Relaxed structures: amorphous La0.7P0.3O1.8 on 4H-SiC

The learned potential PET-MAD made the insulator by melting and quenching. DFT then relaxed each cell, the stacks only partly.

A periodic stack with two interfaces, and hydrogen caps where the channel is cut (C120H24La21O66P9Si120), relaxed in r2SCAN:
360
Lattice="9.2284 5.328 0 -9.2284 5.328 0 0 0 44.117" pbc="T T T"
Si -6.168 5.349 0.046
Si -3.039 5.385 0.017
Si 0.001 0.012 0.116
Si 1.532 2.604 0.059
C -3.075 1.792 0.6
C -4.627 4.449 0.597
C -1.528 4.426 0.632
C 1.508 4.401 0.598
C 4.629 4.417 0.615
C 7.686 4.473 0.638
C -6.107 7.116 0.641
C -3.048 7.142 0.65
C 0.015 7.088 0.599
C 3.076 7.075 0.602
C 1.544 9.733 0.63
C -0.015 1.772 0.698
Si -3.074 1.785 2.48
Si -0.009 1.786 2.542
Si 3.09 1.787 2.521
Si -4.617 4.444 2.496
Si -1.53 4.441 2.496
Si 1.529 4.436 2.497
Si 4.618 4.44 2.492
Si 7.684 4.452 2.51
Si -3.07 7.12 2.509
Si 0.003 7.104 2.478
Si 3.075 7.105 2.482
Si 1.54 9.754 2.511
C -1.538 0.888 3.142
C 1.538 0.888 3.142
C -6.152 3.552 3.142
C -3.076 3.552 3.142
C 0 3.552 3.142
C 3.076 3.552 3.142
C 6.152 3.552 3.142
C -4.614 6.216 3.142
C -1.538 6.216 3.142
C 1.538 6.216 3.142
C 4.614 6.216 3.142
C 0 8.88 3.142
Si -1.538 0.888 5.036
Si 1.538 0.888 5.036
Si -6.152 3.552 5.036
Si -3.076 3.552 5.036
Si 0 3.552 5.036
Si 3.076 3.552 5.036
Si 6.152 3.552 5.036
Si -4.614 6.216 5.036
Si -1.538 6.216 5.036
Si 1.538 6.216 5.036
Si 4.614 6.216 5.036
Si 0 8.88 5.036
C -3.076 1.776 5.666
C 0 1.776 5.666
C 3.076 1.776 5.666
C -7.69 4.44 5.666
C -4.614 4.44 5.666
C -1.538 4.44 5.666
C 1.538 4.44 5.666
C 4.614 4.44 5.666
C 7.69 4.44 5.666
C -3.076 7.104 5.666
C 0 7.104 5.666
C 3.076 7.104 5.666
Si -3.076 1.776 7.554
Si 0 1.776 7.554
Si 3.076 1.776 7.554
Si -7.69 4.44 7.554
Si -4.614 4.44 7.554
Si -1.538 4.44 7.554
Si 1.538 4.44 7.554
Si 4.614 4.44 7.554
Si 7.69 4.44 7.554
Si -3.076 7.104 7.554
Si 0 7.104 7.554
Si 3.076 7.104 7.554
C 0 0 8.178
C -4.614 2.664 8.178
C -1.538 2.664 8.178
C 1.538 2.664 8.178
C 4.614 2.664 8.178
C -6.152 5.328 8.178
C -3.076 5.328 8.178
C 0 5.328 8.178
C 3.076 5.328 8.178
C 6.152 5.328 8.178
C -1.538 7.992 8.178
C 1.538 7.992 8.178
Si 0 0 10.071
Si -4.614 2.664 10.071
Si -1.538 2.664 10.071
Si 1.538 2.664 10.071
Si 4.614 2.664 10.071
Si -6.152 5.328 10.071
Si -3.076 5.328 10.071
Si 0 5.328 10.071
Si 3.076 5.328 10.071
Si 6.152 5.328 10.071
Si -1.538 7.992 10.071
Si 1.538 7.992 10.071
C -3.076 1.776 10.702
C 0 1.776 10.702
C 3.076 1.776 10.702
C -7.69 4.44 10.702
C -4.614 4.44 10.702
C -1.538 4.44 10.702
C 1.538 4.44 10.702
C 4.614 4.44 10.702
C 7.69 4.44 10.702
C -3.076 7.104 10.702
C 0 7.104 10.702
C 3.076 7.104 10.702
H -3.076 1.776 11.772
H 0 1.776 11.772
H 3.076 1.776 11.772
H -7.69 4.44 11.772
H -4.614 4.44 11.772
H -1.538 4.44 11.772
H 1.538 4.44 11.772
H 4.614 4.44 11.772
H 7.69 4.44 11.772
H -3.076 7.104 11.772
H 0 7.104 11.772
H 3.076 7.104 11.772
H -3.076 1.776 15.632
H 0 1.776 15.632
H 3.076 1.776 15.632
H -7.69 4.44 15.632
H -4.614 4.44 15.632
H -1.538 4.44 15.632
H 1.538 4.44 15.632
H 4.614 4.44 15.632
H 7.69 4.44 15.632
H -3.076 7.104 15.632
H 0 7.104 15.632
H 3.076 7.104 15.632
C -3.076 1.776 16.702
C 0 1.776 16.702
C 3.076 1.776 16.702
C -7.69 4.44 16.702
C -4.614 4.44 16.702
C -1.538 4.44 16.702
C 1.538 4.44 16.702
C 4.614 4.44 16.702
C 7.69 4.44 16.702
C -3.076 7.104 16.702
C 0 7.104 16.702
C 3.076 7.104 16.702
Si 0 0 17.333
Si -4.614 2.664 17.333
Si -1.538 2.664 17.333
Si 1.538 2.664 17.333
Si 4.614 2.664 17.333
Si -6.152 5.328 17.333
Si -3.076 5.328 17.333
Si 0 5.328 17.333
Si 3.076 5.328 17.333
Si 6.152 5.328 17.333
Si -1.538 7.992 17.333
Si 1.538 7.992 17.333
C 0 0 19.227
C -4.614 2.664 19.227
C -1.538 2.664 19.227
C 1.538 2.664 19.227
C 4.614 2.664 19.227
C -6.152 5.328 19.227
C -3.076 5.328 19.227
C 0 5.328 19.227
C 3.076 5.328 19.227
C 6.152 5.328 19.227
C -1.538 7.992 19.227
C 1.538 7.992 19.227
Si -3.076 1.776 19.85
Si 0 1.776 19.85
Si 3.076 1.776 19.85
Si -7.69 4.44 19.85
Si -4.614 4.44 19.85
Si -1.538 4.44 19.85
Si 1.538 4.44 19.85
Si 4.614 4.44 19.85
Si 7.69 4.44 19.85
Si -3.076 7.104 19.85
Si 0 7.104 19.85
Si 3.076 7.104 19.85
C -3.076 1.776 21.738
C 0 1.776 21.738
C 3.076 1.776 21.738
C -7.69 4.44 21.738
C -4.614 4.44 21.738
C -1.538 4.44 21.738
C 1.538 4.44 21.738
C 4.614 4.44 21.738
C 7.69 4.44 21.738
C -3.076 7.104 21.738
C 0 7.104 21.738
C 3.076 7.104 21.738
Si -1.538 0.888 22.369
Si 1.538 0.888 22.369
Si -6.152 3.552 22.369
Si -3.076 3.552 22.369
Si 0 3.552 22.369
Si 3.076 3.552 22.369
Si 6.152 3.552 22.369
Si -4.614 6.216 22.369
Si -1.538 6.216 22.369
Si 1.538 6.216 22.369
Si 4.614 6.216 22.369
Si 0 8.88 22.369
C -1.538 0.888 24.262
C 1.538 0.888 24.262
C -6.152 3.552 24.262
C -3.076 3.552 24.262
C 0 3.552 24.262
C 3.076 3.552 24.262
C 6.152 3.552 24.262
C -4.614 6.216 24.262
C -1.538 6.216 24.262
C 1.538 6.216 24.262
C 4.614 6.216 24.262
C 0 8.88 24.262
Si -3.065 1.777 24.895
Si 0 1.778 24.866
Si 3.073 1.784 24.86
Si -4.612 4.431 24.861
Si -1.534 4.44 24.9
Si 1.527 4.438 24.893
Si 4.624 4.44 24.903
Si 7.67 4.437 24.908
Si -3.068 7.106 24.907
Si -0.004 7.109 24.927
Si 3.071 7.096 24.908
Si 1.537 9.755 24.858
C 0.019 1.754 26.726
C -3.036 1.803 26.795
C 3.065 1.781 26.788
C -4.624 4.417 26.79
C -1.541 4.43 26.775
C 1.506 4.425 26.757
C 4.621 4.44 26.777
C 7.637 4.442 26.809
C -3.084 7.092 26.783
C -0.018 7.137 26.825
C 3.072 7.087 26.794
C 1.536 9.739 26.761
Si -6.167 5.317 27.082
Si -0.02 10.633 27.343
Si -1.449 2.668 27.387
Si 1.511 2.665 27.366
Si -3.073 5.322 27.425
Si -0.026 5.349 27.441
Si 3.053 5.28 27.398
Si 6.109 5.371 27.433
Si -4.603 7.996 27.441
Si 4.614 7.955 27.372
Si -1.587 7.994 27.46
Si 1.545 7.969 27.508
O 0.012 10.561 28.911
O 4.507 2.634 29.014
O -3.149 5.22 29.005
O 2.985 5.159 28.971
O -0.096 5.369 29.028
O 4.739 7.872 29.026
O -1.077 2.635 29.064
O 1.434 2.57 29.064
O 5.951 5.665 29.102
O 1.583 8.03 29.119
O -1.811 8.092 29.106
P 5.356 6.809 30.015
P 0.181 2.511 30.056
O -6.19 5.257 30.623
La 1.683 5.823 30.65
P -1.826 7.979 30.696
La -2.041 4.772 30.849
La 0.681 9.627 30.763
O -2.836 2.144 30.894
O 0.159 3.739 30.944
O 4.251 6.336 30.94
O 0.329 1.336 30.961
O -0.534 7.217 31.025
La 3.717 2.389 31.074
O -3.027 7.186 31.226
O -1.759 9.364 31.296
O -4.211 4.267 31.91
P -5.675 4.712 31.971
O 2.849 4.108 32.081
O 2.665 8.803 32.342
O -5.87 5.846 32.987
O 1.305 6.182 33.085
La 4.985 7.328 33.082
O -1.134 5.415 33.156
O -1.874 2.021 33.791
P -0.034 6.235 33.842
O -0.328 7.721 34.082
La 2.508 4.252 34.383
La -2.691 8.361 34.429
O 5.872 5.505 34.456
O 4.248 2.782 34.61
O -4.754 3.531 34.646
O 8.306 5.076 34.763
P 7.248 6.166 34.794
La 2.139 8.388 34.846
O 0.208 5.558 35.224
La -1.717 3.994 35.344
O -2.833 6.172 35.338
O 2.927 6.389 35.425
O 0.665 2.778 35.521
La -5.105 5.862 35.47
O -2.025 1.493 36.194
O -7.141 4.344 36.716
O -2.636 8.657 36.709
P 0.983 2.97 37.014
O 2.353 3.733 37.049
O -3.059 4.214 37.17
La -0.696 9.837 37.434
La 1.526 6.126 37.543
O -0.023 3.995 37.636
O -4.937 6.674 37.657
O 0.985 1.682 37.823
La -2.486 6.399 37.841
O -0.322 7.5 37.947
La -3.659 2.138 37.959
La 4.678 3.884 38.014
O 3.733 6.022 38.47
O 6.567 5.348 38.66
La -6.606 5.355 38.886
O -5.33 3.423 39.524
O 0.068 9.803 39.632
O -2.173 2.552 39.785
O -1.632 5.468 39.886
O 1.255 5.906 39.872
O 3.768 3.442 40.236
O -3.094 8.065 40.171
La -0.069 3.927 40.371
O -4.86 6.323 40.493
La -0.403 7.49 40.621
La 7.583 5.776 40.71
O 1.328 1.624 40.789
La 3.27 6.58 40.824
P -4.464 7.769 40.818
La -3.535 4.209 40.855
P 1.482 1.244 42.231
O -4.643 2.701 42.437
O -1.339 2.657 42.418
O -0.013 5.3 42.394
O 6.092 5.382 42.438
O -4.506 7.931 42.403
O 1.572 7.889 42.36
O 3.017 5.088 42.511
O -6.504 5.62 42.512
O -1.437 8.26 42.505
O 0.252 0.257 42.574
O -3.003 5.502 42.574
Si -4.612 2.676 44.037
Si -1.515 2.686 44.015
Si -0.014 5.342 43.984
Si 6.128 5.366 44.026
Si -4.56 8.001 44.046
Si 1.544 7.969 43.961
Si 3.07 5.294 44.074
Si -1.516 8.052 44.068

A periodic stack with two interfaces, and hydrogen caps where the channel is cut (C120H24La21O66P9Si120), relaxed in r2SCAN:
360
Lattice="9.2284 5.328 0 -9.2284 5.328 0 0 0 44.6957" pbc="T T T"
Si 1.548 2.664 0.037
Si -6.224 5.346 0.04
Si -3.076 5.345 0
Si -0.053 10.605 0.009
Si 0.028 5.316 0.407
C -3.062 1.771 0.568
C 0.003 1.758 0.609
C -1.53 4.417 0.598
C 4.603 4.42 0.581
C -4.624 4.475 0.621
C -3.063 7.097 0.625
C 0.039 7.11 0.607
C 3.097 7.136 0.596
C -1.567 9.713 0.627
C 3.073 1.784 0.657
C 1.569 4.447 0.667
C 1.503 9.744 0.651
Si -0.003 1.765 2.495
Si -1.544 4.427 2.545
Si 4.617 4.435 2.478
Si -4.62 4.45 2.501
Si -6.15 7.103 2.516
Si -3.082 7.11 2.501
Si 0.009 7.117 2.549
Si 3.086 7.114 2.493
Si 6.158 7.097 2.472
Si -1.552 9.755 2.498
Si 1.534 9.762 2.518
Si 1.553 4.437 2.566
C -1.538 0.888 3.142
C 1.538 0.888 3.142
C -6.152 3.552 3.142
C -3.076 3.552 3.142
C 0 3.552 3.142
C 3.076 3.552 3.142
C 6.152 3.552 3.142
C -4.614 6.216 3.142
C -1.538 6.216 3.142
C 1.538 6.216 3.142
C 4.614 6.216 3.142
C 0 8.88 3.142
Si -1.538 0.888 5.036
Si 1.538 0.888 5.036
Si -6.152 3.552 5.036
Si -3.076 3.552 5.036
Si 0 3.552 5.036
Si 3.076 3.552 5.036
Si 6.152 3.552 5.036
Si -4.614 6.216 5.036
Si -1.538 6.216 5.036
Si 1.538 6.216 5.036
Si 4.614 6.216 5.036
Si 0 8.88 5.036
C -3.076 1.776 5.666
C 0 1.776 5.666
C 3.076 1.776 5.666
C -7.69 4.44 5.666
C -4.614 4.44 5.666
C -1.538 4.44 5.666
C 1.538 4.44 5.666
C 4.614 4.44 5.666
C 7.69 4.44 5.666
C -3.076 7.104 5.666
C 0 7.104 5.666
C 3.076 7.104 5.666
Si -3.076 1.776 7.554
Si 0 1.776 7.554
Si 3.076 1.776 7.554
Si -7.69 4.44 7.554
Si -4.614 4.44 7.554
Si -1.538 4.44 7.554
Si 1.538 4.44 7.554
Si 4.614 4.44 7.554
Si 7.69 4.44 7.554
Si -3.076 7.104 7.554
Si 0 7.104 7.554
Si 3.076 7.104 7.554
C 0 0 8.178
C -4.614 2.664 8.178
C -1.538 2.664 8.178
C 1.538 2.664 8.178
C 4.614 2.664 8.178
C -6.152 5.328 8.178
C -3.076 5.328 8.178
C 0 5.328 8.178
C 3.076 5.328 8.178
C 6.152 5.328 8.178
C -1.538 7.992 8.178
C 1.538 7.992 8.178
Si 0 0 10.071
Si -4.614 2.664 10.071
Si -1.538 2.664 10.071
Si 1.538 2.664 10.071
Si 4.614 2.664 10.071
Si -6.152 5.328 10.071
Si -3.076 5.328 10.071
Si 0 5.328 10.071
Si 3.076 5.328 10.071
Si 6.152 5.328 10.071
Si -1.538 7.992 10.071
Si 1.538 7.992 10.071
C -3.076 1.776 10.702
C 0 1.776 10.702
C 3.076 1.776 10.702
C -7.69 4.44 10.702
C -4.614 4.44 10.702
C -1.538 4.44 10.702
C 1.538 4.44 10.702
C 4.614 4.44 10.702
C 7.69 4.44 10.702
C -3.076 7.104 10.702
C 0 7.104 10.702
C 3.076 7.104 10.702
H -3.076 1.776 11.772
H 0 1.776 11.772
H 3.076 1.776 11.772
H -7.69 4.44 11.772
H -4.614 4.44 11.772
H -1.538 4.44 11.772
H 1.538 4.44 11.772
H 4.614 4.44 11.772
H 7.69 4.44 11.772
H -3.076 7.104 11.772
H 0 7.104 11.772
H 3.076 7.104 11.772
H -3.076 1.776 15.632
H 0 1.776 15.632
H 3.076 1.776 15.632
H -7.69 4.44 15.632
H -4.614 4.44 15.632
H -1.538 4.44 15.632
H 1.538 4.44 15.632
H 4.614 4.44 15.632
H 7.69 4.44 15.632
H -3.076 7.104 15.632
H 0 7.104 15.632
H 3.076 7.104 15.632
C -3.076 1.776 16.702
C 0 1.776 16.702
C 3.076 1.776 16.702
C -7.69 4.44 16.702
C -4.614 4.44 16.702
C -1.538 4.44 16.702
C 1.538 4.44 16.702
C 4.614 4.44 16.702
C 7.69 4.44 16.702
C -3.076 7.104 16.702
C 0 7.104 16.702
C 3.076 7.104 16.702
Si 0 0 17.333
Si -4.614 2.664 17.333
Si -1.538 2.664 17.333
Si 1.538 2.664 17.333
Si 4.614 2.664 17.333
Si -6.152 5.328 17.333
Si -3.076 5.328 17.333
Si 0 5.328 17.333
Si 3.076 5.328 17.333
Si 6.152 5.328 17.333
Si -1.538 7.992 17.333
Si 1.538 7.992 17.333
C 0 0 19.227
C -4.614 2.664 19.227
C -1.538 2.664 19.227
C 1.538 2.664 19.227
C 4.614 2.664 19.227
C -6.152 5.328 19.227
C -3.076 5.328 19.227
C 0 5.328 19.227
C 3.076 5.328 19.227
C 6.152 5.328 19.227
C -1.538 7.992 19.227
C 1.538 7.992 19.227
Si -3.076 1.776 19.85
Si 0 1.776 19.85
Si 3.076 1.776 19.85
Si -7.69 4.44 19.85
Si -4.614 4.44 19.85
Si -1.538 4.44 19.85
Si 1.538 4.44 19.85
Si 4.614 4.44 19.85
Si 7.69 4.44 19.85
Si -3.076 7.104 19.85
Si 0 7.104 19.85
Si 3.076 7.104 19.85
C -3.076 1.776 21.738
C 0 1.776 21.738
C 3.076 1.776 21.738
C -7.69 4.44 21.738
C -4.614 4.44 21.738
C -1.538 4.44 21.738
C 1.538 4.44 21.738
C 4.614 4.44 21.738
C 7.69 4.44 21.738
C -3.076 7.104 21.738
C 0 7.104 21.738
C 3.076 7.104 21.738
Si -1.538 0.888 22.368
Si 1.538 0.888 22.368
Si -6.152 3.552 22.368
Si -3.076 3.552 22.368
Si 0 3.552 22.368
Si 3.076 3.552 22.368
Si 6.152 3.552 22.368
Si -4.614 6.216 22.368
Si -1.538 6.216 22.368
Si 1.538 6.216 22.368
Si 4.614 6.216 22.368
Si 0 8.88 22.368
C -1.538 0.888 24.262
C 1.538 0.888 24.262
C -6.152 3.552 24.262
C -3.076 3.552 24.262
C 0 3.552 24.262
C 3.076 3.552 24.262
C 6.152 3.552 24.262
C -4.614 6.216 24.262
C -1.538 6.216 24.262
C 1.538 6.216 24.262
C 4.614 6.216 24.262
C 0 8.88 24.262
Si -4.614 4.439 24.85
Si -3.068 1.775 24.934
Si 0.009 1.783 24.927
Si 3.073 1.779 24.864
Si -1.544 4.433 24.903
Si 1.531 4.442 24.88
Si 4.617 4.434 24.896
Si 7.688 4.439 24.898
Si -3.07 7.102 24.857
Si 0.002 7.109 24.905
Si 3.065 7.104 24.895
Si 1.537 9.766 24.897
C -4.622 4.452 26.7
C -3.063 7.09 26.713
C 3.078 1.787 26.75
C -7.687 4.448 26.808
C -1.555 4.424 26.804
C 4.604 4.418 26.819
C 7.681 4.434 26.765
C 1.521 4.461 26.759
C -0.001 7.121 26.79
C 3.049 7.108 26.793
C -3.067 1.773 26.855
C 0.048 1.796 26.865
Si -6.138 5.332 27.307
Si -3.092 5.322 27.301
Si 3.05 5.336 27.346
Si -4.582 7.943 27.319
Si -4.646 2.697 27.383
Si 1.605 2.733 27.407
Si -0.034 5.35 27.425
Si -1.551 7.984 27.419
Si -0.028 10.638 27.431
Si -1.499 2.665 27.537
Si 6.161 5.296 27.463
Si 1.51 8.009 27.452
O -4.793 2.876 28.957
O -0.11 5.33 29.006
O 2.932 5.284 29.009
O -3.344 5.412 29.005
O -5.909 5.503 28.99
O -4.543 7.591 28.993
O -1.72 7.921 29.014
O -0.112 10.569 29.035
O 1.952 2.946 29.137
O 6.125 5.186 29.087
O 1.412 8.167 29.089
O -1.383 2.646 29.171
P -4.613 6.144 29.593
P 2.577 4.169 30.049
La 5.797 7.212 30.387
La 0.381 1.225 30.72
P 1.361 8.276 30.662
La -2.199 9.081 30.821
O 3.804 3.898 30.872
O 1.467 4.573 30.993
La -0.972 5.072 31.036
O -4.62 6.097 31.072
O 1.568 9.739 31.142
O 2.563 7.478 31.153
O 0.003 7.762 31.16
O 7.627 5.837 31.61
O -2.68 3.699 31.702
O -0.104 2.855 32.508
O 4.851 7.028 32.566
La -5.366 4.002 32.702
La 2.836 5.826 32.959
O 0.211 5.164 33.394
La -2.396 2.243 33.642
P 0.47 3.691 33.698
O 2.399 7.92 33.831
O 1.984 3.455 33.889
O -2.458 8.021 33.947
O -3.711 4.077 34.318
O -0.244 3.109 34.943
O -6.286 5.322 34.953
O 4.073 5.623 35.024
P -2.054 8.286 35.364
La 1.554 8.78 35.648
O -0.609 7.762 35.729
O 7.101 4.422 35.816
La 1.872 1.924 35.863
O 6.049 6.98 35.98
La -4.127 5.248 36.099
P 4.635 6.415 36.174
O -2.925 7.412 36.418
O 3.671 7.569 36.61
O -8.563 5.565 36.949
O 4.696 5.479 37.443
O -5.665 6.835 37.38
La 7.583 5.936 37.777
O -2.558 4.311 37.902
O 1.406 8.203 38.063
O 0.841 2.661 38.23
La -0.806 7.165 38.153
La 4.968 3.28 38.318
O 0.647 5.238 38.35
O -1.9 9.162 38.628
La -7.103 5.331 38.787
La 2.955 6.768 38.824
O -4.823 4.512 38.908
O -3.699 2.27 39.004
P -3.443 3.798 39.02
P 1.14 3.936 39.01
O 2.689 4.184 39.111
O -2.013 6.867 40.221
O -1.346 0.82 40.292
O -2.876 4.075 40.448
O 5.151 4.439 40.39
O 0.621 3.828 40.47
O -6.453 6.691 40.541
O 0.986 6.878 40.85
O 3.031 8.295 40.858
O 0.815 9.396 40.902
La -1.877 9.195 41.23
P 1.593 8.171 41.426
La 5.943 7.034 41.517
La 0.519 1.373 41.649
La 3.255 3.735 41.601
La -1.061 5.502 41.64
La -4.84 5.305 41.677
O -1.447 2.67 42.944
O -4.539 2.896 43.039
O 6.154 5.243 43.011
O -1.38 7.691 43.029
O -4.62 7.773 43.013
O 1.571 8.068 42.981
O 1.552 2.849 43.128
O -2.948 5.319 43.074
O -6.454 5.382 43.138
O 2.993 5.426 43.056
O -0.226 10.521 43.11
Si -1.509 2.625 44.584
Si -4.59 2.717 44.645
Si 6.149 5.291 44.641
Si -4.612 7.944 44.638
Si -1.535 7.94 44.632
Si 3.096 5.37 44.658
Si 1.581 8.017 44.663
